Relaxed structures from a DFT study of gaseous SiPh(OMe)3; name: trimethoxy(phenyl)silane

They can include metastable forms and fragments. An ion may have rearranged or come apart. Learned potentials proposed many of the starting structures.

The neutral form of SiPh(OMe)3 (9 C, 14 H, 3 O and 1 Si atoms, singlet), relaxed in ωB97X-D3(BJ):
27
pbc="F F F"
Si -0.379 -0.347 -0.829
C 0.339 0.039 1.88
C 0.745 0.776 2.994
C 1.031 2.136 2.861
C 0.913 2.755 1.614
C 0.503 2.015 0.503
C 0.209 0.647 0.619
H 0.126 -1.03 1.99
H 0.841 0.288 3.969
H 1.351 2.716 3.731
H 1.143 3.819 1.507
H 0.415 2.501 -0.473
C -2.736 -1.205 0.102
O -2.003 -0.509 -0.893
H -3.804 -1.158 -0.158
H -2.597 -0.743 1.095
H -2.428 -2.262 0.155
C -0.309 0.021 -3.474
O 0.098 0.435 -2.178
H -0.017 -1.026 -3.67
H -1.401 0.108 -3.591
H 0.184 0.668 -4.215
C 1.609 -2.132 -0.707
O 0.215 -1.876 -0.737
H 2.085 -1.855 -1.663
H 1.762 -3.209 -0.537
H 2.107 -1.572 0.104

The cation of SiPh(OMe)3 (9 C, 14 H, 3 O and 1 Si atoms, charge +1, doublet), relaxed in ωB97X-D3(BJ):
27
pbc="F F F"
Si -0.299 -0.445 -0.502
C 0.919 2.019 0.491
C 1.18 2.951 1.462
C 0.748 2.71 2.806
C 0.048 1.526 3.159
C -0.212 0.595 2.186
C 0.185 0.831 0.815
H 1.231 2.175 -0.544
H 1.712 3.878 1.229
H 0.976 3.452 3.579
H -0.266 1.37 4.194
H -0.742 -0.331 2.426
C -2.681 -1.8 -0.525
O -1.88 -0.639 -0.284
H -3.01 -1.819 -1.576
H -3.566 -1.743 0.123
H -2.118 -2.718 -0.298
C -0.152 -0.179 -3.195
O 0.178 0.263 -1.874
H 0.294 0.524 -3.911
H 0.252 -1.186 -3.384
H -1.244 -0.19 -3.336
C 1.746 -2.261 -0.632
O 0.47 -1.825 -0.16
H 2.162 -1.561 -1.373
H 1.631 -3.252 -1.095
H 2.438 -2.346 0.219
